Relaxed surfaces of PtTi9O20 (I-4)

Miller indices refer to the conventional cell with roughly a = 8.5 Å, c = 9.5 Å. A slab's termination, or an adsorbate's site, needn't be the most stable one. Unless it was free, the lattice is the bulk crystal's, which may come from another functional.

A (211) slab (60 O, 3 Pt and 27 Ti atoms), relaxed in r2SCAN with the first 30 atoms held:
90
Lattice="7.674 0 0 1.1978 12.7174 0 0 0 24.1931" pbc="T T F"
O 5.851 0.853 9.741
O 5.06 8.477 9.745
O 2.254 11.028 9.683
O 3.06 3.37 9.756
O 7.921 5.985 9.775
Ti 1.813 2.059 10.485
Ti 6.678 4.562 10.506
Ti 3.837 7.115 10.476
Ti 0.982 9.653 10.454
Ti 5.875 12.188 10.458
O 3 0.492 10.618
O 7.847 3.016 10.633
O 5.01 5.575 10.627
O 2.177 8.115 10.615
O 7.004 10.662 10.615
O 0.533 0.667 11.212
O 5.45 3.206 11.182
O 2.614 5.754 11.207
O 7.464 8.316 11.225
O 4.64 10.781 11.234
Ti 3.793 4.224 11.344
Ti 0.967 6.765 11.348
Ti 6.58 1.633 11.374
Ti 5.767 9.259 11.37
Pt 2.957 11.829 11.359
O 5.373 0.276 12.097
O 2.54 2.841 12.108
O 7.391 5.362 12.08
O 4.547 7.915 12.097
O 1.717 10.449 12.1
O 6.874 4.799 6.087
O 2.07 2.199 6.226
O 3.955 7.349 6.24
O 1.2 9.864 6.247
O 6.051 12.436 6.238
O 6.873 1.952 6.847
O 4.036 4.484 6.859
O 1.179 7.017 6.882
O 6.036 9.565 6.884
O 3.213 12.108 6.874
Ti 5.83 3.632 6.979
Ti 4.979 11.225 7.047
Ti 0.939 1.058 7.051
Ti 2.964 6.104 7.054
Ti 7.78 8.703 7.053
O 4.512 2.148 7.629
O 1.659 4.591 7.632
O 6.398 7.218 7.614
O 3.657 9.768 7.624
O 8.503 12.323 7.624
Ti 5.645 0.605 7.683
Ti 2.828 3.095 7.674
Pt 7.652 5.671 7.745
Ti 4.792 8.208 7.701
Ti 2.019 10.787 7.693
O 1.552 1.741 8.578
O 6.413 4.282 8.569
O 3.572 6.792 8.594
O 8.4 9.374 8.594
O 5.582 11.896 8.577
O 1.164 7.044 13.237
O 6.863 1.912 13.255
O 3.979 4.396 13.29
O 6.052 9.571 13.265
O 3.241 12.17 13.268
Ti 5.579 0.527 14.127
Ti 7.703 5.559 14.101
Ti 4.731 8.266 14.126
O 3.932 1.48 14.181
Ti 2.787 3.061 14.173
O 1.097 4.063 14.179
O 3.11 9.2 14.193
Ti 1.928 10.748 14.173
O 7.953 11.705 14.188
O 6.013 6.704 14.271
Ti 2.64 0.09 14.802
Ti 7.469 2.561 14.796
Pt 4.759 5.3 14.788
O 3.515 6.864 14.838
Ti 1.766 7.714 14.779
Ti 6.646 10.255 14.806
O 6.436 4.228 14.859
O 1.549 1.716 15.016
O 8.402 9.372 14.985
O 5.592 11.895 14.989
O 6.362 1.399 15.598
O 3.538 3.918 15.553
O 0.776 6.46 15.581
O 5.523 9.092 15.605
O 2.721 11.586 15.595

A (211) slab (60 O, 3 Pt and 27 Ti atoms), relaxed in r2SCAN with the first 30 atoms held:
90
Lattice="7.674 0 0 1.1978 12.7174 0 0 0 24.1931" pbc="T T F"
O 6.362 1.399 6.095
O 3.538 3.918 6.14
O 0.776 6.46 6.111
O 5.523 9.092 6.087
O 2.721 11.586 6.098
O 1.549 1.716 6.676
O 8.402 9.372 6.708
O 5.592 11.895 6.703
O 6.436 4.228 6.834
Ti 2.64 0.09 6.891
Ti 7.469 2.561 6.897
Pt 4.759 5.3 6.905
O 3.515 6.864 6.855
Ti 1.766 7.714 6.913
Ti 6.646 10.255 6.887
O 6.013 6.704 7.422
O 3.932 1.48 7.512
Ti 2.787 3.061 7.52
O 1.097 4.063 7.513
O 3.11 9.2 7.5
Ti 1.928 10.748 7.52
O 7.953 11.705 7.505
Ti 5.579 0.527 7.565
Ti 7.703 5.559 7.591
Ti 4.731 8.266 7.566
O 6.863 1.912 8.438
O 3.979 4.396 8.403
O 6.052 9.571 8.427
O 3.241 12.17 8.425
O 1.164 7.044 8.455
O 4.559 7.901 9.549
O 1.684 10.436 9.531
O 5.363 0.272 9.563
O 2.549 2.836 9.567
O 7.377 5.375 9.561
Ti 6.527 1.577 10.415
Ti 3.719 4.149 10.42
Ti 0.919 6.735 10.421
Ti 5.726 9.204 10.425
Pt 2.913 11.792 10.369
O 0.493 0.633 10.488
O 5.413 3.172 10.479
O 2.574 5.707 10.465
O 7.415 8.262 10.483
O 4.594 10.736 10.456
O 2.966 0.463 11.047
O 7.82 3.002 11.017
Ti 6.659 4.556 11.043
O 4.992 5.548 11.006
O 2.159 8.095 11.026
O 6.978 10.636 11.031
Ti 1.81 2.066 11.092
Ti 3.837 7.099 11.085
Ti 0.999 9.678 11.1
Ti 5.86 12.177 11.111
O 7.87 5.916 11.946
O 5.779 0.789 11.971
O 3.021 3.319 11.954
O 4.99 8.402 11.959
O 2.15 10.948 12.017
O 1.487 1.661 13.049
O 6.309 4.176 13.03
O 3.486 6.709 13.028
O 8.321 9.287 13.031
O 5.5 11.814 13.045
Pt 7.526 5.535 13.935
Ti 5.518 0.47 14.043
O 1.538 4.465 14.039
Ti 4.656 8.069 14.02
Ti 1.878 10.641 14.034
O 4.39 2.017 14.084
Ti 2.71 2.96 14.057
O 6.281 7.089 14.054
O 3.529 9.638 14.056
O 8.38 12.191 14.066
Ti 0.825 0.932 14.535
Ti 2.841 5.977 14.528
Ti 7.657 8.572 14.523
Ti 4.856 11.1 14.535
Ti 5.726 3.522 14.606
O 1.065 6.895 14.748
O 5.926 9.449 14.723
O 3.106 11.995 14.744
O 6.776 1.841 14.76
O 3.928 4.379 14.756
O 1.925 2.058 15.445
O 3.819 7.202 15.421
O 1.058 9.715 15.419
O 5.915 12.283 15.429
O 6.742 4.661 15.574

A (211) slab with H2O added as an adsorbate (2 H, 61 O, 3 Pt and 27 Ti atoms), relaxed in r2SCAN with the first 30 atoms held:
93
Lattice="7.674 0 0 1.1978 12.7174 0 0 0 24.1931" pbc="T T F"
O 6.362 1.399 6.095
O 3.538 3.918 6.14
O 0.776 6.46 6.111
O 5.523 9.092 6.087
O 2.721 11.586 6.098
O 1.549 1.716 6.676
O 8.402 9.372 6.708
O 5.592 11.895 6.703
O 6.436 4.228 6.834
Ti 2.64 0.09 6.891
Ti 7.469 2.561 6.897
Pt 4.759 5.3 6.905
O 3.515 6.864 6.855
Ti 1.766 7.714 6.913
Ti 6.646 10.255 6.887
O 6.013 6.704 7.422
O 3.932 1.48 7.512
Ti 2.787 3.061 7.52
O 1.097 4.063 7.513
O 3.11 9.2 7.5
Ti 1.928 10.748 7.52
O 7.953 11.705 7.505
Ti 5.579 0.527 7.565
Ti 7.703 5.559 7.591
Ti 4.731 8.266 7.566
O 6.863 1.912 8.438
O 3.979 4.396 8.403
O 6.052 9.571 8.427
O 3.241 12.17 8.425
O 1.164 7.044 8.455
O 1.691 10.433 9.531
O 5.368 0.276 9.561
O 2.544 2.842 9.555
O 7.375 5.375 9.552
O 4.547 7.899 9.577
Ti 6.531 1.583 10.413
Ti 3.725 4.162 10.407
Ti 0.927 6.753 10.416
Ti 5.707 9.181 10.42
Pt 2.919 11.79 10.366
O 0.502 0.638 10.475
O 5.422 3.18 10.46
O 2.567 5.705 10.494
O 7.418 8.277 10.473
O 4.599 10.734 10.466
O 2.975 0.462 11.033
O 7.826 3.007 11.023
Ti 6.663 4.557 11.028
O 4.984 5.548 11.023
O 6.982 10.644 11.026
Ti 1.817 2.057 11.073
O 2.154 8.093 11.057
Ti 0.989 9.693 11.104
Ti 5.871 12.173 11.108
Ti 3.825 7.091 11.172
O 3.06 3.292 11.931
O 7.827 5.954 11.923
O 5.793 0.798 11.966
O 5 8.401 11.985
O 2.159 10.958 12.019
O 1.518 1.654 13.033
O 6.322 4.189 13.034
O 8.312 9.331 13.031
O 5.517 11.835 13.046
O 3.493 6.718 13.111
O 1.565 4.487 13.869
Pt 7.546 5.564 13.897
Ti 5.541 0.5 14.037
Ti 2.736 3.03 13.982
Ti 4.639 8.064 14.035
Ti 1.891 10.67 14.036
O 4.442 2.064 14.068
O 6.284 7.102 14.103
O 3.538 9.661 14.07
O 8.411 12.234 14.067
Ti 0.87 0.97 14.536
Ti 7.651 8.611 14.521
Ti 4.877 11.12 14.536
Ti 5.763 3.537 14.611
Ti 2.827 5.989 14.715
O 1.068 6.942 14.698
O 5.931 9.476 14.73
O 6.807 1.871 14.774
O 3.961 4.391 14.786
O 3.128 12.028 14.758
O 1.942 2.163 15.42
O 1.065 9.744 15.418
O 5.934 12.317 15.424
O 3.834 7.246 15.493
O 6.868 4.663 15.579
H 0.928 5.037 16.433
O 1.898 5.123 16.554
H 2.189 4.21 16.69

A (211) slab with H2O added as an adsorbate (2 H, 61 O, 3 Pt and 27 Ti atoms), relaxed in r2SCAN with the first 30 atoms held:
93
Lattice="7.674 0 0 1.1978 12.7174 0 0 0 24.1931" pbc="T T F"
O 6.362 1.399 6.095
O 3.538 3.918 6.14
O 0.776 6.46 6.111
O 5.523 9.092 6.087
O 2.721 11.586 6.098
O 1.549 1.716 6.676
O 8.402 9.372 6.708
O 5.592 11.895 6.703
O 6.436 4.228 6.834
Ti 2.64 0.09 6.891
Ti 7.469 2.561 6.897
Pt 4.759 5.3 6.905
O 3.515 6.864 6.855
Ti 1.766 7.714 6.913
Ti 6.646 10.255 6.887
O 6.013 6.704 7.422
O 3.932 1.48 7.512
Ti 2.787 3.061 7.52
O 1.097 4.063 7.513
O 3.11 9.2 7.5
Ti 1.928 10.748 7.52
O 7.953 11.705 7.505
Ti 5.579 0.527 7.565
Ti 7.703 5.559 7.591
Ti 4.731 8.266 7.566
O 6.863 1.912 8.438
O 3.979 4.396 8.403
O 6.052 9.571 8.427
O 3.241 12.17 8.425
O 1.164 7.044 8.455
O 7.371 5.378 9.55
O 4.561 7.902 9.539
O 5.366 0.271 9.565
O 2.554 2.839 9.569
O 1.675 10.432 9.556
Ti 6.531 1.577 10.416
Ti 3.725 4.155 10.418
O 2.587 5.719 10.438
Ti 0.924 6.755 10.412
Ti 5.729 9.219 10.413
O 4.597 10.749 10.443
Pt 2.909 11.793 10.367
O 0.495 0.638 10.492
O 5.416 3.175 10.476
O 7.407 8.259 10.504
O 2.967 0.47 11.046
O 7.823 3.002 11.012
Ti 6.667 4.557 11.027
O 5 5.553 11.008
O 2.153 8.096 11.041
Ti 1.816 2.07 11.094
Ti 3.835 7.098 11.068
O 6.972 10.637 11.052
Ti 5.857 12.186 11.114
Ti 0.989 9.679 11.165
O 7.916 5.879 11.921
O 4.96 8.438 11.938
O 5.785 0.798 11.973
O 3.024 3.336 11.954
O 2.15 10.966 12.024
O 6.336 4.189 13.034
O 3.501 6.712 13.005
O 1.503 1.681 13.055
O 8.328 9.303 13.101
O 5.504 11.84 13.05
Pt 7.566 5.558 13.896
O 6.3 7.098 13.889
Ti 4.722 8.087 13.95
Ti 1.884 10.626 14.035
Ti 5.541 0.482 14.051
O 4.433 2.061 14.084
Ti 2.736 2.976 14.058
O 1.571 4.483 14.072
O 3.536 9.658 14.052
O 8.392 12.218 14.081
Ti 0.846 0.946 14.541
Ti 2.89 6.005 14.52
Ti 4.849 11.124 14.533
Ti 5.757 3.551 14.613
O 1.122 6.911 14.699
Ti 7.669 8.575 14.684
O 5.926 9.463 14.728
O 3.117 12.014 14.746
O 6.801 1.876 14.782
O 3.964 4.397 14.765
O 1.962 2.066 15.448
O 3.919 7.208 15.4
O 5.922 12.304 15.43
O 1.091 9.752 15.476
O 6.747 4.778 15.575
H 6.931 6.61 16.45
O 6.936 7.581 16.567
H 6.012 7.797 16.752

A (211) slab with H2O added as an adsorbate (2 H, 61 O, 3 Pt and 27 Ti atoms), relaxed in r2SCAN with the first 30 atoms held:
93
Lattice="7.674 0 0 1.1978 12.7174 0 0 0 24.1931" pbc="T T F"
O 6.874 4.799 6.087
O 2.07 2.199 6.226
O 3.955 7.349 6.24
O 1.2 9.864 6.248
O 6.051 12.436 6.239
O 6.873 1.952 6.848
O 4.036 4.484 6.86
O 1.179 7.017 6.882
O 6.036 9.565 6.884
O 3.213 12.108 6.874
Ti 5.83 3.632 6.979
Ti 4.979 11.225 7.048
Ti 0.939 1.058 7.051
Ti 2.964 6.104 7.054
Ti 7.78 8.703 7.053
O 4.512 2.148 7.629
O 1.659 4.591 7.632
O 6.398 7.218 7.614
O 3.657 9.768 7.624
O 8.503 12.323 7.624
Ti 5.645 0.605 7.683
Ti 2.828 3.095 7.675
Pt 7.652 5.671 7.745
Ti 4.792 8.208 7.701
Ti 2.019 10.787 7.693
O 1.552 1.741 8.579
O 6.413 4.282 8.569
O 3.572 6.792 8.595
O 8.4 9.374 8.594
O 5.582 11.896 8.577
O 5.847 0.861 9.682
O 3.09 3.384 9.701
O 7.939 5.989 9.726
O 5.058 8.476 9.698
O 2.237 11.032 9.666
Ti 1.855 2.113 10.547
Ti 1.064 9.746 10.536
Ti 5.905 12.214 10.523
O 3.031 0.532 10.625
O 7.869 3.061 10.611
Ti 6.722 4.628 10.609
O 5.055 5.61 10.637
Ti 3.89 7.151 10.552
O 2.224 8.159 10.615
O 7.036 10.694 10.602
O 0.561 0.702 11.179
Ti 6.581 1.637 11.211
O 5.468 3.24 11.186
Ti 3.775 4.203 11.222
O 2.642 5.774 11.177
Ti 0.981 6.802 11.22
O 7.481 8.328 11.168
Ti 5.789 9.251 11.225
O 4.663 10.806 11.219
Pt 2.98 11.859 11.332
O 5.449 0.315 12.073
O 2.579 2.931 12.074
O 7.438 5.436 12.106
O 4.626 7.962 12.11
O 1.742 10.491 12.134
O 6.929 1.975 13.171
O 1.234 7.112 13.172
O 6.135 9.628 13.19
O 3.985 4.492 13.258
O 3.301 12.227 13.272
O 3.996 1.572 14.036
Ti 5.652 0.627 14.071
Ti 7.802 5.673 14.123
Ti 4.838 8.371 14.138
Ti 2.872 3.159 14.15
O 1.176 4.151 14.163
O 3.216 9.304 14.187
Ti 2.051 10.88 14.198
O 8.066 11.818 14.171
O 6.084 6.768 14.278
Ti 7.534 2.649 14.688
Pt 4.834 5.366 14.747
Ti 1.869 7.82 14.676
Ti 6.765 10.345 14.689
O 6.516 4.311 14.825
O 3.602 6.95 14.791
Ti 2.752 0.212 14.866
O 1.604 1.81 14.947
O 8.498 9.463 14.917
O 5.693 11.982 14.902
O 6.378 1.525 15.546
O 0.884 6.58 15.549
O 3.641 3.939 15.565
O 5.652 9.204 15.566
O 2.827 11.696 15.623
H 4.548 1.019 16.731
H 3.444 2.065 16.742
O 3.581 1.104 16.751

A (211) slab with H2O added as an adsorbate (2 H, 61 O, 3 Pt and 27 Ti atoms), relaxed in r2SCAN with the first 30 atoms held:
93
Lattice="7.674 0 0 1.1978 12.7174 0 0 0 24.1931" pbc="T T F"
O 6.874 4.799 6.087
O 2.07 2.199 6.226
O 3.955 7.349 6.24
O 1.2 9.864 6.248
O 6.051 12.436 6.239
O 6.873 1.952 6.848
O 4.036 4.484 6.86
O 1.179 7.017 6.882
O 6.036 9.565 6.884
O 3.213 12.108 6.874
Ti 5.83 3.632 6.979
Ti 4.979 11.225 7.048
Ti 0.939 1.058 7.051
Ti 2.964 6.104 7.054
Ti 7.78 8.703 7.053
O 4.512 2.148 7.629
O 1.659 4.591 7.632
O 6.398 7.218 7.614
O 3.657 9.768 7.624
O 8.503 12.323 7.624
Ti 5.645 0.605 7.683
Ti 2.828 3.095 7.675
Pt 7.652 5.671 7.745
Ti 4.792 8.208 7.701
Ti 2.019 10.787 7.693
O 1.552 1.741 8.579
O 6.413 4.282 8.569
O 3.572 6.792 8.595
O 8.4 9.374 8.594
O 5.582 11.896 8.577
O 2.218 11.02 9.647
O 5.841 0.865 9.694
O 3.091 3.394 9.742
O 7.954 6.001 9.714
O 5.072 8.468 9.682
Ti 3.897 7.12 10.534
Ti 1.048 9.725 10.531
Ti 5.907 12.239 10.535
O 3.022 0.533 10.593
Ti 1.884 2.149 10.557
O 7.878 3.061 10.621
Ti 6.72 4.61 10.588
O 2.216 8.149 10.593
O 7.034 10.7 10.606
O 5.073 5.62 10.66
O 0.547 0.695 11.164
Ti 6.59 1.622 11.237
O 5.481 3.246 11.199
O 2.66 5.771 11.204
Ti 0.99 6.801 11.207
O 7.478 8.328 11.19
Ti 5.777 9.271 11.195
O 4.649 10.807 11.175
Ti 3.785 4.195 11.34
Pt 2.966 11.858 11.275
O 5.421 0.337 12.1
O 2.612 2.902 12.123
O 7.487 5.407 12.08
O 4.583 8.003 12.078
O 1.743 10.499 12.121
O 6.938 1.973 13.197
O 1.265 7.099 13.178
O 6.089 9.654 13.182
O 3.315 12.258 13.176
O 4.082 4.523 13.325
Ti 7.764 5.662 14.044
O 6.054 6.756 14.044
Ti 4.824 8.312 14.048
Ti 5.701 0.639 14.161
O 4.053 1.611 14.211
O 1.213 4.182 14.186
O 3.186 9.271 14.162
Ti 2.02 10.823 14.181
O 8.037 11.787 14.181
Ti 2.947 3.236 14.273
Ti 2.733 0.202 14.695
Ti 7.595 2.661 14.693
Ti 1.835 7.797 14.705
Ti 6.705 10.332 14.7
O 6.547 4.327 14.857
Pt 4.861 5.406 14.907
O 3.592 6.968 14.887
O 8.478 9.454 14.925
O 5.663 11.971 14.919
O 1.654 1.815 14.95
O 2.839 11.698 15.545
O 6.506 1.506 15.574
O 0.74 6.616 15.555
O 5.662 9.09 15.554
O 3.641 4.023 15.696
H 6.632 6.251 16.541
H 5.474 7.251 16.567
O 5.657 6.291 16.652

A (211) slab with NH3 added as an adsorbate (3 H, 1 N, 60 O, 3 Pt and 27 Ti atoms), relaxed in r2SCAN with the first 30 atoms held:
94
Lattice="7.674 0 0 1.1978 12.7174 0 0 0 24.1931" pbc="T T F"
O 6.874 4.799 6.087
O 2.07 2.199 6.226
O 3.955 7.349 6.24
O 1.2 9.864 6.248
O 6.051 12.436 6.239
O 6.873 1.952 6.848
O 4.036 4.484 6.86
O 1.179 7.017 6.882
O 6.036 9.565 6.884
O 3.213 12.108 6.874
Ti 5.83 3.632 6.979
Ti 4.979 11.225 7.048
Ti 0.939 1.058 7.051
Ti 2.964 6.104 7.054
Ti 7.78 8.703 7.053
O 4.512 2.148 7.629
O 1.659 4.591 7.632
O 6.398 7.218 7.614
O 3.657 9.768 7.624
O 8.503 12.323 7.624
Ti 5.645 0.605 7.683
Ti 2.828 3.095 7.675
Pt 7.652 5.671 7.745
Ti 4.792 8.208 7.701
Ti 2.019 10.787 7.693
O 1.552 1.741 8.579
O 6.413 4.282 8.569
O 3.572 6.792 8.595
O 8.4 9.374 8.594
O 5.582 11.896 8.577
O 2.223 11.018 9.645
O 5.842 0.865 9.69
O 3.088 3.393 9.741
O 7.955 5.999 9.715
O 5.069 8.472 9.683
Ti 3.898 7.122 10.537
Ti 1.052 9.727 10.531
Ti 5.911 12.242 10.535
O 3.027 0.534 10.589
Ti 1.894 2.157 10.551
O 7.882 3.067 10.622
Ti 6.722 4.613 10.593
O 2.22 8.153 10.6
O 7.039 10.704 10.607
O 5.072 5.623 10.657
O 0.547 0.692 11.157
Ti 6.6 1.626 11.226
O 5.482 3.248 11.19
O 2.658 5.775 11.207
Ti 0.99 6.799 11.206
O 7.479 8.33 11.179
Ti 5.78 9.272 11.192
O 4.654 10.81 11.18
Pt 2.97 11.861 11.271
Ti 3.794 4.202 11.355
O 5.427 0.345 12.101
O 2.609 2.894 12.125
O 7.479 5.418 12.089
O 4.6 8 12.086
O 1.749 10.504 12.124
O 6.945 1.99 13.186
O 1.255 7.115 13.174
O 6.112 9.656 13.177
O 3.323 12.27 13.169
O 4.096 4.53 13.294
Ti 5.715 0.656 14.149
Ti 7.774 5.685 14.063
O 6.074 6.769 14.098
Ti 4.845 8.329 14.059
O 4.069 1.633 14.209
Ti 2.959 3.256 14.247
O 1.224 4.197 14.18
O 3.207 9.288 14.162
Ti 2.038 10.841 14.177
O 8.058 11.807 14.18
Ti 2.75 0.219 14.681
Ti 7.612 2.673 14.678
Ti 1.854 7.815 14.69
Ti 6.726 10.35 14.687
O 1.672 1.832 14.937
O 6.564 4.333 14.884
Pt 4.865 5.408 14.932
O 3.604 6.979 14.884
O 8.496 9.471 14.925
O 5.679 11.991 14.904
O 2.86 11.719 15.543
O 6.526 1.52 15.568
O 0.803 6.624 15.558
O 5.667 9.137 15.553
O 3.632 4.029 15.706
N 5.548 6.188 16.698
H 5.44 7.205 16.677
H 6.545 5.993 16.79
H 5.036 5.788 17.479

A (211) slab with NH3 added as an adsorbate (3 H, 1 N, 60 O, 3 Pt and 27 Ti atoms), relaxed in r2SCAN with the first 30 atoms held:
94
Lattice="7.674 0 0 1.1978 12.7174 0 0 0 24.1931" pbc="T T F"
O 6.362 1.399 6.095
O 3.538 3.918 6.14
O 0.776 6.46 6.111
O 5.523 9.092 6.087
O 2.721 11.586 6.098
O 1.549 1.716 6.676
O 8.402 9.372 6.708
O 5.592 11.895 6.703
O 6.436 4.228 6.834
Ti 2.64 0.09 6.891
Ti 7.469 2.561 6.897
Pt 4.759 5.3 6.905
O 3.515 6.864 6.855
Ti 1.766 7.714 6.913
Ti 6.646 10.255 6.887
O 6.013 6.704 7.422
O 3.932 1.48 7.512
Ti 2.787 3.061 7.52
O 1.097 4.063 7.513
O 3.11 9.2 7.5
Ti 1.928 10.748 7.52
O 7.953 11.705 7.505
Ti 5.579 0.527 7.565
Ti 7.703 5.559 7.591
Ti 4.731 8.266 7.566
O 6.863 1.912 8.438
O 3.979 4.396 8.403
O 6.052 9.571 8.427
O 3.241 12.17 8.425
O 1.164 7.044 8.455
O 1.691 10.432 9.529
O 5.364 0.277 9.56
O 2.547 2.84 9.558
O 7.374 5.376 9.554
O 4.549 7.899 9.572
Ti 6.529 1.58 10.414
Ti 3.722 4.161 10.412
Ti 0.925 6.748 10.418
Ti 5.706 9.179 10.418
Pt 2.918 11.79 10.367
O 0.498 0.635 10.478
O 5.416 3.176 10.467
O 2.568 5.705 10.488
O 7.416 8.271 10.476
O 4.598 10.735 10.462
O 2.971 0.462 11.038
O 7.823 3.004 11.014
Ti 6.66 4.556 11.029
O 4.985 5.546 11.023
O 6.983 10.645 11.018
Ti 1.814 2.058 11.073
O 2.154 8.093 11.05
Ti 0.987 9.691 11.096
Ti 5.868 12.169 11.103
Ti 3.824 7.093 11.167
O 3.042 3.3 11.94
O 7.839 5.939 11.932
O 5.789 0.791 11.968
O 4.999 8.406 11.98
O 2.156 10.954 12.017
O 1.503 1.656 13.035
O 6.328 4.172 13.027
O 8.304 9.33 13.024
O 5.514 11.821 13.043
O 3.492 6.72 13.093
O 1.561 4.482 13.941
Pt 7.536 5.551 13.909
Ti 5.533 0.477 14.035
Ti 2.732 2.993 14
Ti 4.628 8.049 14.034
Ti 1.885 10.651 14.029
O 4.424 2.039 14.072
O 6.277 7.094 14.089
O 3.529 9.647 14.067
O 8.397 12.214 14.07
Ti 0.854 0.948 14.53
Ti 7.639 8.6 14.506
Ti 4.868 11.104 14.529
Ti 5.756 3.519 14.598
Ti 2.822 5.959 14.694
O 1.057 6.939 14.693
O 5.921 9.464 14.734
O 6.796 1.852 14.774
O 3.961 4.378 14.759
O 3.117 12.011 14.751
O 1.942 2.114 15.424
O 1.059 9.722 15.415
O 5.922 12.298 15.425
O 3.831 7.231 15.488
O 6.817 4.653 15.581
H 1.019 5 16.551
N 2 5.261 16.677
H 2.484 4.451 17.049
H 2.048 6.003 17.365

A (211) slab with NH3 added as an adsorbate (3 H, 1 N, 60 O, 3 Pt and 27 Ti atoms), relaxed in r2SCAN with the first 30 atoms held:
94
Lattice="7.674 0 0 1.1978 12.7174 0 0 0 24.1931" pbc="T T F"
O 6.874 4.799 6.087
O 2.07 2.199 6.226
O 3.955 7.349 6.24
O 1.2 9.864 6.248
O 6.051 12.436 6.239
O 6.873 1.952 6.848
O 4.036 4.484 6.86
O 1.179 7.017 6.882
O 6.036 9.565 6.884
O 3.213 12.108 6.874
Ti 5.83 3.632 6.979
Ti 4.979 11.225 7.048
Ti 0.939 1.058 7.051
Ti 2.964 6.104 7.054
Ti 7.78 8.703 7.053
O 4.512 2.148 7.629
O 1.659 4.591 7.632
O 6.398 7.218 7.614
O 3.657 9.768 7.624
O 8.503 12.323 7.624
Ti 5.645 0.605 7.683
Ti 2.828 3.095 7.675
Pt 7.652 5.671 7.745
Ti 4.792 8.208 7.701
Ti 2.019 10.787 7.693
O 1.552 1.741 8.579
O 6.413 4.282 8.569
O 3.572 6.792 8.595
O 8.4 9.374 8.594
O 5.582 11.896 8.577
O 5.847 0.86 9.683
O 3.088 3.387 9.705
O 7.944 5.989 9.724
O 5.06 8.477 9.694
O 2.235 11.032 9.659
Ti 1.066 9.747 10.531
Ti 5.905 12.222 10.527
O 3.03 0.532 10.619
Ti 1.86 2.117 10.556
O 7.876 3.067 10.618
Ti 6.725 4.631 10.608
O 5.061 5.614 10.641
Ti 3.896 7.149 10.553
O 2.229 8.16 10.612
O 7.039 10.702 10.605
O 0.56 0.703 11.179
Ti 6.582 1.639 11.21
O 5.473 3.244 11.175
Ti 3.775 4.199 11.228
O 2.647 5.775 11.184
Ti 0.986 6.806 11.213
O 7.484 8.33 11.159
Ti 5.793 9.257 11.214
O 4.663 10.806 11.213
Pt 2.979 11.859 11.324
O 5.438 0.335 12.083
O 2.599 2.922 12.084
O 7.446 5.444 12.107
O 4.634 7.969 12.109
O 1.742 10.492 12.13
O 6.931 1.991 13.165
O 1.245 7.131 13.165
O 6.15 9.635 13.177
O 4.016 4.479 13.26
O 3.309 12.236 13.254
Ti 5.68 0.641 14.091
O 4.019 1.597 14.117
Ti 7.822 5.693 14.116
Ti 4.853 8.394 14.127
Ti 2.901 3.193 14.198
O 1.204 4.18 14.173
O 3.231 9.326 14.179
Ti 2.069 10.896 14.191
O 8.083 11.838 14.17
O 6.109 6.803 14.282
Ti 7.552 2.677 14.668
Pt 4.855 5.404 14.729
Ti 1.882 7.842 14.665
Ti 6.78 10.362 14.67
Ti 2.766 0.234 14.848
O 6.533 4.338 14.806
O 3.619 6.978 14.784
O 1.612 1.828 14.936
O 8.513 9.48 14.914
O 5.708 11.985 14.876
O 6.427 1.544 15.549
O 0.902 6.606 15.546
O 3.666 4.005 15.583
O 5.664 9.233 15.56
O 2.837 11.706 15.619
H 4.383 1.332 16.814
N 3.467 0.894 16.894
H 2.842 1.572 17.316
H 3.546 0.1 17.518

A (211) slab with NH3 added as an adsorbate (3 H, 1 N, 60 O, 3 Pt and 27 Ti atoms), relaxed in r2SCAN with the first 30 atoms held:
94
Lattice="7.674 0 0 1.1978 12.7174 0 0 0 24.1931" pbc="T T F"
O 6.874 4.799 6.087
O 2.07 2.199 6.226
O 3.955 7.349 6.24
O 1.2 9.864 6.248
O 6.051 12.436 6.239
O 6.873 1.952 6.848
O 4.036 4.484 6.86
O 1.179 7.017 6.882
O 6.036 9.565 6.884
O 3.213 12.108 6.874
Ti 5.83 3.632 6.979
Ti 4.979 11.225 7.048
Ti 0.939 1.058 7.051
Ti 2.964 6.104 7.054
Ti 7.78 8.703 7.053
O 4.512 2.148 7.629
O 1.659 4.591 7.632
O 6.398 7.218 7.614
O 3.657 9.768 7.624
O 8.503 12.323 7.624
Ti 5.645 0.605 7.683
Ti 2.828 3.095 7.675
Pt 7.652 5.671 7.745
Ti 4.792 8.208 7.701
Ti 2.019 10.787 7.693
O 1.552 1.741 8.579
O 6.413 4.282 8.569
O 3.572 6.792 8.595
O 8.4 9.374 8.594
O 5.582 11.896 8.577
O 2.225 11.014 9.642
O 5.842 0.86 9.686
O 3.081 3.394 9.706
O 7.949 5.991 9.748
O 5.061 8.472 9.687
Ti 3.893 7.13 10.544
Ti 1.052 9.718 10.524
Ti 5.904 12.233 10.531
O 3.026 0.528 10.581
Ti 1.853 2.127 10.558
O 7.876 3.075 10.631
Ti 6.743 4.647 10.605
O 5.062 5.61 10.645
O 2.232 8.157 10.637
O 7.036 10.699 10.6
O 0.548 0.703 11.147
Ti 6.568 1.64 11.222
O 5.473 3.24 11.168
Ti 3.78 4.178 11.238
O 2.655 5.772 11.211
O 7.486 8.329 11.178
Ti 5.79 9.269 11.193
O 4.648 10.802 11.184
Ti 0.996 6.801 11.286
Pt 2.966 11.861 11.266
O 5.417 0.348 12.092
O 2.611 2.894 12.087
O 7.449 5.437 12.125
O 4.655 7.958 12.095
O 1.729 10.52 12.114
O 6.939 1.984 13.178
O 1.248 7.127 13.23
O 6.119 9.666 13.167
O 3.307 12.279 13.167
O 4.043 4.433 13.266
Ti 5.696 0.666 14.145
Ti 7.864 5.707 14.128
Ti 4.818 8.385 14.059
O 3.205 9.314 14.103
Ti 2 10.848 14.146
O 4.042 1.61 14.193
O 1.241 4.176 14.195
O 8.046 11.833 14.166
Ti 2.937 3.211 14.269
O 6.138 6.811 14.287
Ti 2.727 0.2 14.692
Ti 7.586 2.682 14.672
Pt 4.898 5.408 14.697
O 3.637 6.955 14.72
Ti 6.716 10.371 14.678
O 6.561 4.331 14.794
Ti 1.911 7.844 14.825
O 8.472 9.491 14.899
O 5.67 12.003 14.912
O 1.65 1.807 14.959
O 5.592 9.229 15.545
O 2.846 11.678 15.54
O 6.494 1.537 15.562
O 3.692 4.061 15.62
O 0.896 6.571 15.608
H 3.581 8.913 16.807
N 2.651 8.503 16.873
H 2.047 9.195 17.302
H 2.703 7.701 17.491
